Relaxed surfaces of TaW2B (Cmcm)

Miller indices refer to the conventional cell with roughly a = 3.1 Å, b = 9.4 Å, c = 7.4 Å. A slab's termination, or an adsorbate's site, needn't be the most stable one. Unless it was free, the lattice is the bulk crystal's, which may come from another functional.

A (010) slab (6 B, 6 Ta and 12 W atoms), relaxed in r2SCAN:
24
Lattice="3.2246 0 0 0 7.3852 0 0 0 27.9255" pbc="T T F"
Ta 0 1.846 7.592
W 1.612 4.116 8.369
W 1.612 6.962 8.369
B 1.612 1.846 9.299
B 0 5.539 9.297
W 0 0.413 10.211
W 0 3.279 10.211
Ta 1.612 5.539 11.188
Ta 1.612 1.846 12.085
W 0 4.108 13.03
W 0 6.97 13.03
B 1.612 5.539 13.885
B 0 1.846 14.04
W 1.612 0.415 14.895
W 1.612 3.277 14.895
Ta 0 5.539 15.84
Ta 0 1.846 16.738
W 1.612 4.106 17.714
W 1.612 6.972 17.714
B 1.612 1.846 18.628
B 0 5.539 18.626
W 0 0.423 19.556
W 0 3.269 19.556
Ta 1.612 5.539 20.333

A (021) slab (6 B, 6 Ta and 12 W atoms), relaxed in r2SCAN:
24
Lattice="3.2246 0 0 1.6123 8.7247 0 0 0 25.5014" pbc="T T F"
Ta 3.225 0.56 7.643
W 3.225 6.96 7.834
W 1.612 2.741 8.206
B 1.612 5.517 8.171
W 3.225 4.515 9.315
B 3.225 2.107 9.726
W 1.612 0.43 9.809
Ta 1.612 6.794 10.231
Ta 1.612 3.168 11.319
W 3.225 0.739 11.845
B 3.225 7.789 11.874
W 3.225 5.33 12.154
W 1.612 7.037 13.347
B 1.612 4.578 13.627
W 3.225 2.904 13.657
Ta 1.612 0.474 14.183
Ta 3.225 5.573 15.271
W 1.612 3.212 15.692
B 3.225 1.536 15.775
W 1.612 7.852 16.186
W 1.612 0.901 17.296
B 3.225 6.85 17.331
W 1.612 5.407 17.667
Ta 3.225 3.082 17.858

A (041) slab (10 B, 10 Ta and 20 W atoms), relaxed in r2SCAN:
40
Lattice="3.2246 0 0 1.6123 15.4836 0 0 0 25.296" pbc="T T F"
W 1.612 15.275 7.468
B 3.225 2.64 8.044
W 1.612 4.1 8.097
Ta 3.225 10.413 8.325
W 1.612 12.839 8.294
Ta 3.225 6.425 8.462
B 3.225 14.415 8.838
W 1.612 1.323 8.861
W 1.612 8.455 9.573
B 1.612 10.943 10.019
Ta 3.225 3.324 10.356
W 3.225 12.571 10.356
W 1.612 5.734 10.541
Ta 1.612 15.039 10.531
B 3.225 7.377 10.903
W 3.225 9.794 11.212
W 1.612 1.43 11.851
B 1.612 3.867 12.207
Ta 1.612 11.71 12.535
W 3.225 5.491 12.587
W 3.225 14.174 12.709
Ta 1.612 7.955 12.761
B 3.225 0.314 13.089
W 3.225 2.751 13.445
W 3.225 9.871 14.084
B 3.225 12.287 14.393
Ta 1.612 4.626 14.765
W 1.612 13.931 14.755
Ta 1.612 0.857 14.94
W 3.225 7.094 14.94
B 1.612 8.721 15.277
W 1.612 11.21 15.723
W 3.225 2.858 16.435
B 3.225 5.249 16.458
Ta 3.225 13.24 16.834
W 1.612 6.825 17.002
Ta 3.225 9.252 16.971
W 3.225 0.081 17.2
B 1.612 1.541 17.252
W 1.612 4.39 17.828

A (001) slab (4 B, 4 Ta and 8 W atoms), relaxed in r2SCAN with the first 5 atoms held:
16
Lattice="3.2246 0 0 1.6123 4.6454 0 0 0 28.2462" pbc="T T F"
W 1.612 3.259 12.567
W 3.225 1.386 13.411
B 1.612 2.239 14.835
Ta 3.225 4.19 14.835
W 3.225 1.386 16.259
B 1.612 2.429 7.58
Ta 3.225 4.098 7.588
W 3.225 1.414 8.771
W 1.612 3.272 9.786
Ta 1.612 0.487 11.104
B 3.225 2.359 11.143
W 1.612 3.252 17.123
Ta 1.612 0.493 18.537
B 3.225 2.381 18.531
W 1.612 3.259 19.954
W 3.225 1.37 20.627

A (131) slab (10 B, 10 Ta and 20 W atoms), relaxed in r2SCAN:
40
Lattice="6.7064 0 0 2.3257 7.7155 0 0 0 25.1216" pbc="T T F"
W 5.506 2.394 7.683
Ta 1.216 3.652 8.231
W 5.467 5.083 8.342
B 4.838 7.337 8.343
B 3.758 3.618 8.417
W 3.019 5.939 8.378
Ta 7.255 7.309 8.623
W 0.63 0.871 9.032
W 3.113 1.663 9.362
Ta 5.579 2.91 10.198
W 7.367 5.237 10.439
B 2.465 6.742 10.423
B 1.427 2.857 10.486
W 3.17 4.398 10.456
Ta 4.941 6.697 10.701
W 5.053 0.263 11.244
W 0.817 0.991 11.677
Ta 3.268 2.252 12.278
B 6.805 6.117 12.511
B 5.796 2.201 12.611
W 7.534 3.716 12.551
W 5.066 4.602 12.571
Ta 2.627 6.066 12.843
W 5.078 7.327 13.445
W 5.222 0.34 13.878
Ta 0.953 1.621 14.421
B 4.467 5.461 14.636
B 3.429 1.577 14.699
W 5.234 3.081 14.683
W 2.724 3.92 14.665
Ta 7.022 5.409 14.924
W 2.781 6.655 15.759
W 5.264 7.448 16.089
Ta 5.346 1.009 16.499
W 2.875 2.379 16.744
B 2.136 4.7 16.704
B 1.056 0.981 16.779
W 7.133 3.235 16.78
Ta 4.678 4.666 16.891
W 7.094 5.924 17.438

A (130) slab (10 B, 10 Ta and 20 W atoms), relaxed in r2SCAN:
40
Lattice="6.7064 0 0 0 7.3852 0 0 0 25.0717" pbc="T T F"
B 4.815 1.846 7.574
Ta 0.512 1.846 7.88
W 2.959 0.472 7.987
W 2.959 3.22 7.987
W 5.45 4.054 8.181
W 5.45 7.023 8.181
Ta 1.199 5.539 8.451
B 3.748 5.539 8.595
B 2.447 1.846 9.728
Ta 4.94 1.846 10.026
W 0.652 0.413 10.185
W 0.652 3.28 10.185
W 3.139 4.112 10.379
W 3.139 6.966 10.379
Ta 5.559 5.539 10.605
B 1.387 5.539 10.903
B 0.117 1.846 11.94
Ta 2.614 1.846 12.212
W 5.071 0.419 12.425
W 5.071 3.273 12.425
W 0.823 4.112 12.646
W 0.823 6.966 12.646
Ta 3.28 5.539 12.86
B 5.777 5.539 13.132
B 4.507 1.846 14.169
Ta 0.336 1.846 14.467
W 2.755 0.42 14.692
W 2.755 3.273 14.692
W 5.243 4.106 14.887
W 5.243 6.972 14.887
Ta 0.954 5.539 15.046
B 3.447 5.539 15.344
B 2.146 1.846 16.476
Ta 4.695 1.846 16.62
W 0.445 0.362 16.891
W 0.445 3.331 16.891
W 2.935 4.165 17.084
W 2.935 6.913 17.084
Ta 5.382 5.539 17.192
B 1.079 5.539 17.498

A (011) slab (8 B, 8 Ta and 16 W atoms), relaxed in r2SCAN:
32
Lattice="3.2246 0 0 0 11.8685 0 0 0 26.5663" pbc="T T F"
B 0 4.193 7.781
W 1.612 2.667 8.107
W 0 8.063 8.644
Ta 1.612 5.648 8.74
W 1.612 10.002 9.161
Ta 0 0.542 9.307
W 0 3.555 9.964
B 1.612 7.927 10.301
B 1.612 1.961 10.416
W 0 6.385 10.917
Ta 0 9.456 11.42
W 1.612 11.749 11.604
W 0 1.88 12.127
Ta 1.612 4.324 12.113
W 1.612 7.345 12.758
B 0 11.44 13.234
B 0 5.784 13.333
W 1.612 9.879 13.808
W 0 3.475 14.439
Ta 1.612 1.032 14.453
W 1.612 5.475 14.962
Ta 0 7.767 15.147
W 0 10.839 15.65
B 1.612 3.394 16.15
B 1.612 9.297 16.265
W 0 1.801 16.602
Ta 0 4.813 17.259
W 1.612 7.222 17.406
Ta 1.612 11.576 17.827
W 0 9.16 17.922
W 1.612 2.689 18.459
B 0 1.162 18.785

A (112) slab (10 B, 10 Ta and 20 W atoms), relaxed in r2SCAN:
40
Lattice="4.9173 0 0 2.1146 9.574 0 0 0 25.5381" pbc="T T F"
B 1.444 1.843 7.637
W 2.564 3.798 7.611
W 3.58 9.214 8
Ta 3.972 6.234 8.093
Ta 3.788 1.229 8.25
W 6.215 7.958 8.221
B 1.591 5.671 8.536
W 5.126 3.765 8.707
W 1.503 1.777 9.869
B 2.275 9.475 9.858
Ta 2.829 4.304 10.294
W 2.541 7.227 10.323
W 5.177 5.955 10.487
Ta 4.825 8.877 10.497
B 5.458 3.729 11.004
W 4.106 1.851 11.05
B 6.138 7.527 12.191
W 2.557 9.422 12.15
Ta 1.838 2.389 12.68
W 1.485 5.287 12.695
W 4.12 4.049 12.843
Ta 3.768 6.947 12.858
B 4.385 1.809 13.347
W 5.163 9.488 13.388
B 5.064 5.607 14.534
W 6.417 7.485 14.488
Ta 0.78 0.459 15.041
W 5.346 3.381 15.051
W 3.064 2.109 15.215
Ta 2.776 5.031 15.244
W 4.103 7.559 15.669
B 5.445 9.435 15.68
W 5.397 5.571 16.831
B 4.014 3.665 17.002
W 4.307 1.378 17.317
Ta 1.817 8.107 17.289
Ta 1.634 3.102 17.445
W 2.025 0.121 17.539
W 3.041 5.538 17.927
B 4.162 7.493 17.901

A (023) slab (10 B, 10 Ta and 20 W atoms), relaxed in r2SCAN:
40
Lattice="3.2246 0 0 1.6123 15.7721 0 0 0 24.7664" pbc="T T F"
B 3.225 5.166 7.655
W 1.612 0.869 7.877
W 3.225 9.267 7.917
Ta 3.225 13.639 7.987
W 1.612 11.303 8.135
W 1.612 3.702 8.186
Ta 1.612 6.8 8.333
B 1.612 15.352 8.827
B 1.612 9.429 9.563
Ta 3.225 1.907 9.843
W 3.225 4.98 9.905
W 3.225 7.948 10.347
W 1.612 13.384 10.282
Ta 3.225 11.084 10.459
W 3.225 15.439 10.457
B 1.612 3.588 10.751
Ta 1.612 6.064 11.87
W 1.612 9.194 12.017
B 3.225 13.432 11.956
W 1.612 1.658 12.348
W 3.225 3.74 12.418
W 1.612 11.976 12.75
B 3.225 7.738 12.81
Ta 1.612 15.107 12.897
B 3.225 1.811 14.015
W 3.225 5.731 14.31
Ta 3.225 10.086 14.307
W 3.225 13.222 14.419
W 1.612 7.786 14.485
W 1.612 0.418 14.862
Ta 1.612 3.491 14.924
B 1.612 11.742 15.203
B 1.612 5.818 15.939
Ta 1.612 14.37 16.434
W 3.225 1.696 16.58
W 1.612 9.868 16.631
Ta 3.225 7.531 16.779
W 3.225 11.904 16.849
W 3.225 4.529 16.889
B 1.612 0.232 17.112

A (113) slab (12 B, 12 Ta and 24 W atoms), relaxed in r2SCAN:
48
Lattice="4.9173 0 0 -1.7454 11.75 0 0 0 25.6185" pbc="T T F"
Ta 2.203 11.721 7.689
W 3.502 9.31 7.782
W 1.27 1.675 8.083
W 3.573 2.923 8.099
B 3.57 5.135 8.108
B -0.172 11.177 8.058
W -0.249 7.099 8.478
Ta 0.977 4.462 8.621
Ta 1.082 9.464 9.295
W 2.351 6.901 9.517
B -1.227 8.763 9.925
W 2.537 0.558 10.005
B 2.249 2.854 9.96
W -1.498 11.049 9.963
W 3.594 4.698 10.31
Ta -0.096 2.154 10.502
Ta 0.065 7.11 11.216
W 1.288 4.554 11.486
B 2.622 6.415 11.793
W 2.372 8.699 11.798
B 1.222 0.485 11.894
W -0.239 9.932 11.922
W 2.546 2.363 12.193
Ta 2.028 11.552 12.451
Ta 3.947 4.742 13.168
W 0.257 2.181 13.425
B 1.581 4.059 13.724
W 1.296 6.363 13.697
W 3.603 7.596 13.82
B 3.352 9.88 13.825
W -0.231 11.74 14.133
Ta 0.993 9.185 14.403
Ta 2.899 2.39 15.116
W 2.381 11.597 15.309
W 0.266 3.987 15.614
B 0.553 1.69 15.659
W 2.555 5.246 15.655
B 2.284 7.531 15.694
W -1.293 9.394 16.101
Ta -0.025 6.831 16.324
Ta 1.826 0.082 16.997
W 1.306 9.196 17.14
W 4.147 1.621 17.52
W 1.532 2.87 17.536
B 2.404 11.16 17.51
B 1.23 5.117 17.561
W 2.472 6.985 17.836
Ta 3.772 4.573 17.929
